Relaxed structures from a DFT study of the etch step *ReCl4 + *Cl → ReCl5(g) (the Re is an adatom, and takes Cl from the terrace) on Re(0001) with 5.7 Cl per nm² on its terrace

They can include metastable forms and reference structures, such as a clean host or a free molecule. Learned potentials proposed many of the starting structures, and made any amorphous part.

A slab (Cl10Re65), relaxed in r2SCAN+rVV10 with the first 32 atoms held:
75
Lattice="11.006 0 0 -5.503 9.5315 0 0 0 22.5" pbc="T T F"
Re 0 1.589 6
Re 2.752 1.589 6
Re 5.503 1.589 6
Re 8.255 1.589 6
Re -1.376 3.971 6
Re 1.376 3.971 6
Re 4.127 3.971 6
Re 6.879 3.971 6
Re -2.752 6.354 6
Re 0 6.354 6
Re 2.752 6.354 6
Re 5.503 6.354 6
Re -4.127 8.737 6
Re -1.376 8.737 6
Re 1.376 8.737 6
Re 4.127 8.737 6
Re 1.376 0.794 8.226
Re 4.127 0.794 8.226
Re 6.879 0.794 8.226
Re 9.63 0.794 8.226
Re 0 3.177 8.226
Re 2.752 3.177 8.226
Re 5.503 3.177 8.226
Re 8.255 3.177 8.226
Re -1.376 5.56 8.226
Re 1.376 5.56 8.226
Re 4.127 5.56 8.226
Re 6.879 5.56 8.226
Re -2.752 7.943 8.226
Re 0 7.943 8.226
Re 2.752 7.943 8.226
Re 5.503 7.943 8.226
Re 5.505 6.349 10.44
Re -0.018 1.59 10.508
Re 2.763 1.609 10.466
Re 5.502 1.594 10.517
Re -1.373 3.995 10.531
Re 1.395 3.978 10.534
Re 6.859 3.963 10.467
Re 0.003 6.335 10.531
Re 2.737 6.344 10.53
Re -2.744 6.363 10.545
Re -4.12 8.734 10.492
Re -1.39 8.733 10.52
Re 1.374 8.738 10.537
Re 4.12 8.759 10.528
Re 8.238 1.576 10.561
Re 4.128 3.975 10.575
Re 1.344 0.788 12.513
Re 8.222 3.165 12.527
Re 6.878 5.553 12.507
Re 5.505 7.973 12.523
Re 4.105 0.777 12.563
Re -0.019 3.215 12.573
Re 5.507 3.177 12.64
Re -0.014 7.879 12.551
Re 2.748 7.928 12.591
Re 6.803 0.814 12.733
Re 1.408 5.561 12.658
Re 4.183 5.68 12.713
Re 9.712 0.786 12.766
Re 2.674 3.08 12.769
Re -1.312 5.535 12.806
Re -2.772 8.01 12.75
Cl 8.185 1.731 14.548
Cl -2.989 6.315 14.532
Cl 1.306 8.597 14.504
Cl 0.07 0.011 14.666
Cl -0.849 4.071 14.72
Re 3.506 4.417 14.735
Cl -1.852 9.226 14.725
Cl 2.207 2.51 15.202
Cl 4.698 6.424 15.156
Cl 5.443 3.233 15.26
Cl 1.653 5.657 15.367

A slab (Cl10Re65), relaxed in r2SCAN+rVV10 with the first 32 atoms held:
75
Lattice="11.006 0 0 -5.503 9.5315 0 0 0 22.5" pbc="T T F"
Re 0 1.589 6
Re 2.752 1.589 6
Re 5.503 1.589 6
Re 8.255 1.589 6
Re -1.376 3.971 6
Re 1.376 3.971 6
Re 4.127 3.971 6
Re 6.879 3.971 6
Re -2.752 6.354 6
Re 0 6.354 6
Re 2.752 6.354 6
Re 5.503 6.354 6
Re -4.127 8.737 6
Re -1.376 8.737 6
Re 1.376 8.737 6
Re 4.127 8.737 6
Re 1.376 0.794 8.226
Re 4.127 0.794 8.226
Re 6.879 0.794 8.226
Re 9.63 0.794 8.226
Re 0 3.177 8.226
Re 2.752 3.177 8.226
Re 5.503 3.177 8.226
Re 8.255 3.177 8.226
Re -1.376 5.56 8.226
Re 1.376 5.56 8.226
Re 4.127 5.56 8.226
Re 6.879 5.56 8.226
Re -2.752 7.943 8.226
Re 0 7.943 8.226
Re 2.752 7.943 8.226
Re 5.503 7.943 8.226
Re -0.012 1.581 10.529
Re 2.744 1.599 10.478
Re 5.498 1.614 10.468
Re 8.267 1.584 10.519
Re -1.384 3.987 10.521
Re 1.381 3.96 10.48
Re 6.868 3.978 10.521
Re 2.772 6.337 10.469
Re 5.502 6.342 10.526
Re -0.009 6.362 10.541
Re -4.118 8.724 10.516
Re -1.373 8.726 10.536
Re 1.37 8.734 10.49
Re 4.129 8.752 10.517
Re 4.128 3.97 10.59
Re -2.728 6.367 10.593
Re 4.116 0.805 12.49
Re 6.895 0.782 12.525
Re 1.382 5.545 12.495
Re 2.748 7.964 12.524
Re 1.366 0.825 12.563
Re 0.024 3.149 12.562
Re 8.262 3.221 12.584
Re 6.871 5.569 12.574
Re 5.541 7.93 12.579
Re 2.729 3.163 12.674
Re 0.034 7.962 12.69
Re 9.57 0.758 12.794
Re 5.548 3.136 12.819
Re -1.41 5.451 12.77
Re 4.102 5.62 12.828
Re -2.858 7.961 12.754
Cl 0.218 6.263 14.534
Cl -1.367 8.974 14.531
Cl 0.051 1.597 14.596
Cl -4.268 7.454 14.714
Cl 2.672 9.477 14.659
Cl -2.412 4.357 14.763
Re 4.613 4.241 14.881
Cl 5.841 2.223 15.117
Cl 3.493 6.318 15.139
Cl 2.65 3.118 15.237
Cl 5.867 4.946 16.655

A slab (Cl10Re65), relaxed in r2SCAN+rVV10 with the first 32 atoms held:
75
Lattice="11.006 0 0 -5.503 9.5315 0 0 0 22.5" pbc="T T F"
Re 0 1.589 6
Re 2.752 1.589 6
Re 5.503 1.589 6
Re 8.255 1.589 6
Re -1.376 3.971 6
Re 1.376 3.971 6
Re 4.127 3.971 6
Re 6.879 3.971 6
Re -2.752 6.354 6
Re 0 6.354 6
Re 2.752 6.354 6
Re 5.503 6.354 6
Re -4.127 8.737 6
Re -1.376 8.737 6
Re 1.376 8.737 6
Re 4.127 8.737 6
Re 1.376 0.794 8.226
Re 4.127 0.794 8.226
Re 6.879 0.794 8.226
Re 9.63 0.794 8.226
Re 0 3.177 8.226
Re 2.752 3.177 8.226
Re 5.503 3.177 8.226
Re 8.255 3.177 8.226
Re -1.376 5.56 8.226
Re 1.376 5.56 8.226
Re 4.127 5.56 8.226
Re 6.879 5.56 8.226
Re -2.752 7.943 8.226
Re 0 7.943 8.226
Re 2.752 7.943 8.226
Re 5.503 7.943 8.226
Re 0.011 1.595 10.523
Re 2.741 1.595 10.526
Re 5.514 1.58 10.517
Re 8.244 1.58 10.519
Re -1.351 3.963 10.469
Re 4.102 3.963 10.469
Re 6.879 3.978 10.49
Re -2.763 6.357 10.538
Re 0.012 6.356 10.478
Re 2.74 6.355 10.48
Re 5.514 6.358 10.54
Re -1.392 8.736 10.517
Re 4.144 8.736 10.52
Re 1.376 8.752 10.529
Re 1.375 3.972 10.589
Re -4.128 8.71 10.592
Re 5.522 3.169 12.524
Re 8.236 3.169 12.525
Re -1.36 5.563 12.493
Re 4.111 5.562 12.496
Re 1.382 0.798 12.573
Re 4.097 0.767 12.58
Re 9.663 0.766 12.584
Re 0.033 7.935 12.562
Re 2.716 7.936 12.562
Re 6.879 5.522 12.687
Re 1.376 5.587 12.673
Re 6.879 0.864 12.794
Re -0.058 3.159 12.823
Re 2.813 3.166 12.827
Re -2.682 8.026 12.759
Re 5.428 8.027 12.768
Cl -2.553 6.225 14.532
Cl 5.312 6.215 14.533
Cl 1.365 8.689 14.596
Cl 6.876 2.481 14.659
Cl -2.364 9.484 14.727
Cl 5.014 9.452 14.755
Re 1.371 3.416 14.883
Cl -0.989 3.359 15.123
Cl 3.73 3.351 15.133
Cl 1.375 5.677 15.237
Cl 1.362 1.969 16.648

A slab (Cl10Re65), relaxed in r2SCAN+rVV10 with the first 32 atoms held:
75
Lattice="11.006 0 0 -5.503 9.5315 0 0 0 25" pbc="T T F"
Re 0 1.589 6
Re 2.752 1.589 6
Re 5.503 1.589 6
Re 8.255 1.589 6
Re -1.376 3.971 6
Re 1.376 3.971 6
Re 4.127 3.971 6
Re 6.879 3.971 6
Re -2.752 6.354 6
Re 0 6.354 6
Re 2.752 6.354 6
Re 5.503 6.354 6
Re -4.127 8.737 6
Re -1.376 8.737 6
Re 1.376 8.737 6
Re 4.127 8.737 6
Re 1.376 0.794 8.226
Re 4.127 0.794 8.226
Re 6.879 0.794 8.226
Re 9.63 0.794 8.226
Re 0 3.177 8.226
Re 2.752 3.177 8.226
Re 5.503 3.177 8.226
Re 8.255 3.177 8.226
Re -1.376 5.56 8.226
Re 1.376 5.56 8.226
Re 4.127 5.56 8.226
Re 6.879 5.56 8.226
Re -2.752 7.943 8.226
Re 0 7.943 8.226
Re 2.752 7.943 8.226
Re 5.503 7.943 8.226
Re 0.01 1.595 10.522
Re 2.741 1.595 10.525
Re 5.515 1.58 10.517
Re 8.244 1.58 10.519
Re -1.351 3.963 10.469
Re 4.101 3.963 10.47
Re 6.878 3.979 10.489
Re -2.763 6.358 10.537
Re 0.012 6.356 10.478
Re 2.739 6.355 10.48
Re 5.514 6.357 10.54
Re -1.392 8.735 10.516
Re 4.144 8.737 10.52
Re 1.375 8.752 10.529
Re 1.375 3.972 10.589
Re -4.129 8.71 10.592
Re 5.522 3.169 12.524
Re 8.237 3.169 12.525
Re -1.36 5.564 12.491
Re 4.11 5.562 12.495
Re 1.382 0.798 12.571
Re 4.096 0.768 12.578
Re 9.663 0.766 12.584
Re 0.033 7.936 12.563
Re 2.715 7.936 12.562
Re 6.878 5.521 12.689
Re 1.375 5.587 12.675
Re 6.878 0.865 12.795
Re -0.058 3.159 12.824
Re 2.813 3.166 12.83
Re -2.682 8.027 12.758
Re 5.427 8.027 12.768
Cl -2.553 6.226 14.531
Cl 5.313 6.213 14.533
Cl 1.364 8.689 14.596
Cl 6.869 2.48 14.659
Cl -2.368 9.484 14.725
Cl 5.005 9.45 14.756
Re 1.37 3.417 14.884
Cl -0.992 3.359 15.123
Cl 3.729 3.352 15.135
Cl 1.372 5.678 15.238
Cl 1.358 1.969 16.649

A slab (Cl5Re64), relaxed in r2SCAN+rVV10 with the first 32 atoms held:
69
Lattice="11.006 0 0 -5.503 9.5315 0 0 0 25" pbc="T T F"
Re 0 1.589 6
Re 2.752 1.589 6
Re 5.503 1.589 6
Re 8.255 1.589 6
Re -1.376 3.971 6
Re 1.376 3.971 6
Re 4.127 3.971 6
Re 6.879 3.971 6
Re -2.752 6.354 6
Re 0 6.354 6
Re 2.752 6.354 6
Re 5.503 6.354 6
Re -4.127 8.737 6
Re -1.376 8.737 6
Re 1.376 8.737 6
Re 4.127 8.737 6
Re 1.376 0.794 8.226
Re 4.127 0.794 8.226
Re 6.879 0.794 8.226
Re 9.63 0.794 8.226
Re 0 3.177 8.226
Re 2.752 3.177 8.226
Re 5.503 3.177 8.226
Re 8.255 3.177 8.226
Re -1.376 5.56 8.226
Re 1.376 5.56 8.226
Re 4.127 5.56 8.226
Re 6.879 5.56 8.226
Re -2.752 7.943 8.226
Re 0 7.943 8.226
Re 2.752 7.943 8.226
Re 5.503 7.943 8.226
Re 0.01 1.588 10.525
Re 2.761 1.586 10.495
Re 8.246 1.583 10.535
Re -1.368 3.969 10.489
Re 1.38 3.969 10.505
Re 4.121 3.976 10.501
Re 6.881 3.967 10.521
Re -2.743 6.348 10.512
Re 2.752 6.353 10.489
Re 5.498 6.355 10.541
Re -4.131 8.737 10.545
Re -1.361 8.728 10.543
Re 1.369 8.742 10.549
Re 4.137 8.73 10.532
Re 5.514 1.586 10.553
Re -0.001 6.364 10.556
Re 1.387 0.792 12.636
Re 4.077 0.82 12.583
Re 9.683 0.791 12.583
Re -0.027 3.22 12.589
Re 2.762 3.17 12.585
Re 5.497 3.157 12.612
Re 8.246 3.179 12.607
Re 1.409 5.518 12.578
Re 4.09 5.541 12.619
Re -1.384 5.571 12.624
Re 6.88 5.561 12.565
Re -2.716 7.934 12.585
Re 2.718 7.934 12.557
Re 5.497 8.005 12.74
Re 6.913 0.866 12.757
Re -0.06 7.894 12.762
Cl 5.487 6.233 14.563
Cl 1.524 8.655 14.599
Cl 0.027 0.146 14.656
Cl 6.863 2.561 14.657
Cl -1.528 7.067 14.671

A slab (Cl5Re64), relaxed in r2SCAN+rVV10 with the first 32 atoms held:
69
Lattice="11.006 0 0 -5.503 9.5315 0 0 0 25" pbc="T T F"
Re 0 1.589 6
Re 2.752 1.589 6
Re 5.503 1.589 6
Re 8.255 1.589 6
Re -1.376 3.971 6
Re 1.376 3.971 6
Re 4.127 3.971 6
Re 6.879 3.971 6
Re -2.752 6.354 6
Re 0 6.354 6
Re 2.752 6.354 6
Re 5.503 6.354 6
Re -4.127 8.737 6
Re -1.376 8.737 6
Re 1.376 8.737 6
Re 4.127 8.737 6
Re 1.376 0.794 8.226
Re 4.127 0.794 8.226
Re 6.879 0.794 8.226
Re 9.63 0.794 8.226
Re 0 3.177 8.226
Re 2.752 3.177 8.226
Re 5.503 3.177 8.226
Re 8.255 3.177 8.226
Re -1.376 5.56 8.226
Re 1.376 5.56 8.226
Re 4.127 5.56 8.226
Re 6.879 5.56 8.226
Re -2.752 7.943 8.226
Re 0 7.943 8.226
Re 2.752 7.943 8.226
Re 5.503 7.943 8.226
Re -0.002 1.59 10.517
Re 2.75 1.586 10.498
Re 8.259 1.58 10.508
Re -1.369 3.969 10.511
Re 6.869 3.963 10.537
Re -2.745 6.349 10.527
Re -0.006 6.352 10.544
Re 2.744 6.352 10.501
Re 5.499 6.354 10.522
Re -4.133 8.733 10.501
Re -1.384 8.739 10.532
Re 1.379 8.74 10.501
Re 4.128 8.736 10.548
Re 5.51 1.586 10.556
Re 1.372 3.966 10.551
Re 4.136 3.959 10.559
Re 1.405 0.773 12.571
Re 4.077 0.808 12.613
Re 6.877 0.775 12.608
Re 9.628 0.863 12.632
Re 2.729 3.161 12.611
Re 8.301 3.188 12.564
Re 4.143 5.547 12.602
Re 6.841 5.541 12.59
Re -1.415 5.582 12.648
Re 1.417 5.596 12.634
Re -0.011 7.921 12.609
Re 2.701 7.901 12.614
Re 5.545 7.946 12.613
Re -2.746 7.951 12.644
Re -0.048 3.149 12.66
Re 5.517 3.242 12.758
Cl 4.099 8.75 14.511
Cl 5.507 1.463 14.574
Cl 1.362 3.968 14.563
Cl -1.391 7.145 14.633
Cl 5.455 4.906 14.675

A slab (Cl5Re64), relaxed in r2SCAN+rVV10 with the first 32 atoms held:
69
Lattice="11.006 0 0 -5.503 9.5315 0 0 0 25" pbc="T T F"
Re 0 1.589 6
Re 2.752 1.589 6
Re 5.503 1.589 6
Re 8.255 1.589 6
Re -1.376 3.971 6
Re 1.376 3.971 6
Re 4.127 3.971 6
Re 6.879 3.971 6
Re -2.752 6.354 6
Re 0 6.354 6
Re 2.752 6.354 6
Re 5.503 6.354 6
Re -4.127 8.737 6
Re -1.376 8.737 6
Re 1.376 8.737 6
Re 4.127 8.737 6
Re 1.376 0.794 8.226
Re 4.127 0.794 8.226
Re 6.879 0.794 8.226
Re 9.63 0.794 8.226
Re 0 3.177 8.226
Re 2.752 3.177 8.226
Re 5.503 3.177 8.226
Re 8.255 3.177 8.226
Re -1.376 5.56 8.226
Re 1.376 5.56 8.226
Re 4.127 5.56 8.226
Re 6.879 5.56 8.226
Re -2.752 7.943 8.226
Re 0 7.943 8.226
Re 2.752 7.943 8.226
Re 5.503 7.943 8.226
Re 0 1.588 10.514
Re 2.749 1.589 10.5
Re 8.255 1.586 10.526
Re -1.376 3.968 10.515
Re 4.138 3.964 10.536
Re -2.745 6.354 10.524
Re 0.002 6.351 10.542
Re 2.752 6.351 10.508
Re 5.5 6.357 10.496
Re -4.131 8.737 10.507
Re -1.376 8.737 10.519
Re 1.38 8.744 10.506
Re 4.131 8.731 10.548
Re 5.512 1.597 10.573
Re 1.378 3.968 10.551
Re 6.873 3.962 10.567
Re 1.402 0.772 12.573
Re 4.088 0.784 12.592
Re 6.879 0.751 12.628
Re 9.628 0.862 12.623
Re -0.052 3.147 12.644
Re 2.769 3.162 12.616
Re 8.331 3.17 12.638
Re 4.132 5.55 12.573
Re -1.381 5.596 12.619
Re 1.418 5.594 12.639
Re 6.858 5.595 12.581
Re -2.73 7.948 12.627
Re -0.013 7.927 12.611
Re 2.701 7.903 12.616
Re 5.553 7.9 12.632
Re 5.453 3.199 12.766
Cl 1.369 3.942 14.533
Cl 7.016 4.121 14.545
Cl 4.127 8.74 14.49
Cl 5.407 1.398 14.584
Cl -1.365 7.138 14.645

A slab (Cl10Re65), relaxed in r2SCAN+rVV10 with the first 32 atoms held:
75
Lattice="11.006 0 0 -5.503 9.5315 0 0 0 25" pbc="T T F"
Re 0 1.589 6
Re 2.752 1.589 6
Re 5.503 1.589 6
Re 8.255 1.589 6
Re -1.376 3.971 6
Re 1.376 3.971 6
Re 4.127 3.971 6
Re 6.879 3.971 6
Re -2.752 6.354 6
Re 0 6.354 6
Re 2.752 6.354 6
Re 5.503 6.354 6
Re -4.127 8.737 6
Re -1.376 8.737 6
Re 1.376 8.737 6
Re 4.127 8.737 6
Re 1.376 0.794 8.226
Re 4.127 0.794 8.226
Re 6.879 0.794 8.226
Re 9.63 0.794 8.226
Re 0 3.177 8.226
Re 2.752 3.177 8.226
Re 5.503 3.177 8.226
Re 8.255 3.177 8.226
Re -1.376 5.56 8.226
Re 1.376 5.56 8.226
Re 4.127 5.56 8.226
Re 6.879 5.56 8.226
Re -2.752 7.943 8.226
Re 0 7.943 8.226
Re 2.752 7.943 8.226
Re 5.503 7.943 8.226
Re 0.007 1.586 10.55
Re 2.739 1.57 10.546
Re 5.491 1.596 10.538
Re 8.261 1.6 10.488
Re -1.372 3.977 10.496
Re 1.381 3.986 10.496
Re 4.136 3.956 10.463
Re 6.864 3.969 10.532
Re -2.744 6.367 10.546
Re 0.011 6.353 10.503
Re 2.749 6.353 10.544
Re 5.503 6.393 10.486
Re 1.387 8.729 10.47
Re 4.134 8.719 10.526
Re -4.121 8.739 10.589
Re -1.381 8.734 10.555
Re 6.861 0.84 12.523
Re 2.788 3.187 12.512
Re 0.052 7.948 12.545
Re 9.611 0.788 12.565
Re -0.019 3.226 12.603
Re 8.234 3.158 12.578
Re -1.338 5.503 12.612
Re 4.174 5.522 12.6
Re 6.877 5.577 12.55
Re 1.355 0.761 12.729
Re 4.158 0.828 12.699
Re 1.353 5.532 12.668
Re -2.766 7.941 12.738
Re 5.517 7.942 12.685
Re 2.727 8.037 12.729
Re 5.55 3.194 12.791
Cl -0.231 1.662 14.54
Cl -2.771 6.135 14.541
Cl 2.821 1.806 14.56
Cl 7.028 2.364 14.64
Cl -1.075 8.723 14.559
Re 3.476 6.598 14.804
Cl 4.738 4.526 14.918
Cl 1.41 5.432 15.111
Cl 5.492 7.84 15.129
Cl 2.373 8.65 15.096
Cl 3.564 6.449 17.186

A slab (Cl10Re65), relaxed in r2SCAN+rVV10 with the first 32 atoms held:
75
Lattice="11.006 0 0 -5.503 9.5315 0 0 0 25" pbc="T T F"
Re 0 1.589 6
Re 2.752 1.589 6
Re 5.503 1.589 6
Re 8.255 1.589 6
Re -1.376 3.971 6
Re 1.376 3.971 6
Re 4.127 3.971 6
Re 6.879 3.971 6
Re -2.752 6.354 6
Re 0 6.354 6
Re 2.752 6.354 6
Re 5.503 6.354 6
Re -4.127 8.737 6
Re -1.376 8.737 6
Re 1.376 8.737 6
Re 4.127 8.737 6
Re 1.376 0.794 8.226
Re 4.127 0.794 8.226
Re 6.879 0.794 8.226
Re 9.63 0.794 8.226
Re 0 3.177 8.226
Re 2.752 3.177 8.226
Re 5.503 3.177 8.226
Re 8.255 3.177 8.226
Re -1.376 5.56 8.226
Re 1.376 5.56 8.226
Re 4.127 5.56 8.226
Re 6.879 5.56 8.226
Re -2.752 7.943 8.226
Re 0 7.943 8.226
Re 2.752 7.943 8.226
Re 5.503 7.943 8.226
Re 0.02 1.579 10.538
Re 5.497 1.583 10.493
Re 8.261 1.606 10.517
Re -1.378 3.968 10.543
Re 1.375 3.984 10.492
Re 4.128 3.985 10.462
Re 0.019 6.347 10.476
Re -2.754 6.363 10.492
Re 5.496 6.375 10.521
Re -1.375 8.742 10.53
Re 1.397 8.726 10.46
Re 4.14 8.72 10.52
Re 2.756 1.577 10.567
Re 6.894 3.967 10.559
Re 2.75 6.354 10.572
Re -4.132 8.745 10.551
Re 6.874 0.831 12.519
Re 2.761 3.205 12.528
Re 5.5 3.152 12.547
Re 0.015 7.916 12.526
Re 9.629 0.821 12.565
Re -0.009 3.195 12.6
Re -1.381 5.554 12.557
Re 6.93 5.595 12.574
Re -2.761 7.936 12.588
Re 1.335 0.781 12.735
Re 4.178 0.795 12.722
Re 1.353 5.532 12.687
Re 4.213 5.484 12.719
Re 5.531 7.944 12.682
Re 2.742 8.052 12.739
Re 8.216 3.185 12.888
Cl 2.892 1.822 14.549
Cl -0.207 1.643 14.605
Cl -1.252 8.535 14.555
Cl 6.866 2.181 14.668
Cl -2.531 4.916 14.664
Re 3.454 6.683 14.85
Cl 4.74 4.694 15.024
Cl 1.39 5.504 15.129
Cl 5.54 7.85 15.127
Cl 2.344 8.726 15.085
Cl 3.486 6.64 17.233

A slab (Cl10Re65), relaxed in r2SCAN+rVV10 with the first 32 atoms held:
75
Lattice="11.006 0 0 -5.503 9.5315 0 0 0 25" pbc="T T F"
Re 0 1.589 6
Re 2.752 1.589 6
Re 5.503 1.589 6
Re 8.255 1.589 6
Re -1.376 3.971 6
Re 1.376 3.971 6
Re 4.127 3.971 6
Re 6.879 3.971 6
Re -2.752 6.354 6
Re 0 6.354 6
Re 2.752 6.354 6
Re 5.503 6.354 6
Re -4.127 8.737 6
Re -1.376 8.737 6
Re 1.376 8.737 6
Re 4.127 8.737 6
Re 1.376 0.794 8.226
Re 4.127 0.794 8.226
Re 6.879 0.794 8.226
Re 9.63 0.794 8.226
Re 0 3.177 8.226
Re 2.752 3.177 8.226
Re 5.503 3.177 8.226
Re 8.255 3.177 8.226
Re -1.376 5.56 8.226
Re 1.376 5.56 8.226
Re 4.127 5.56 8.226
Re 6.879 5.56 8.226
Re -2.752 7.943 8.226
Re 0 7.943 8.226
Re 2.752 7.943 8.226
Re 5.503 7.943 8.226
Re -0.006 1.6 10.51
Re 2.742 1.587 10.458
Re 5.523 1.587 10.524
Re -1.366 3.97 10.475
Re 4.124 3.986 10.541
Re 6.879 3.978 10.473
Re 0.019 6.338 10.481
Re 5.488 6.341 10.499
Re -2.746 6.355 10.541
Re -4.108 8.725 10.531
Re -1.387 8.717 10.517
Re 1.378 8.756 10.532
Re 4.127 8.751 10.537
Re 8.262 1.585 10.573
Re 1.375 3.974 10.556
Re 2.752 6.346 10.553
Re 4.128 0.798 12.509
Re 8.245 3.196 12.54
Re 5.491 7.925 12.541
Re -0.007 7.979 12.543
Re 1.391 0.773 12.564
Re 0.015 3.173 12.625
Re 5.501 3.199 12.58
Re -1.364 5.542 12.558
Re 6.874 5.537 12.579
Re 2.763 7.943 12.594
Re 2.8 3.138 12.675
Re 4.165 5.589 12.728
Re 6.797 0.766 12.774
Re 9.691 0.836 12.759
Re 1.38 5.671 12.771
Re -2.774 8.009 12.834
Cl 8.235 1.882 14.571
Cl -2.706 6.168 14.561
Cl 4.238 8.682 14.562
Cl 0.148 9.271 14.706
Cl 4.093 2.566 14.776
Re 2.445 4.39 14.846
Cl -3.441 9.361 14.776
Cl 0.333 3.157 15.068
Cl 4.427 5.62 15.149
Cl 1.127 6.282 15.146
Cl 2.475 4.057 17.182
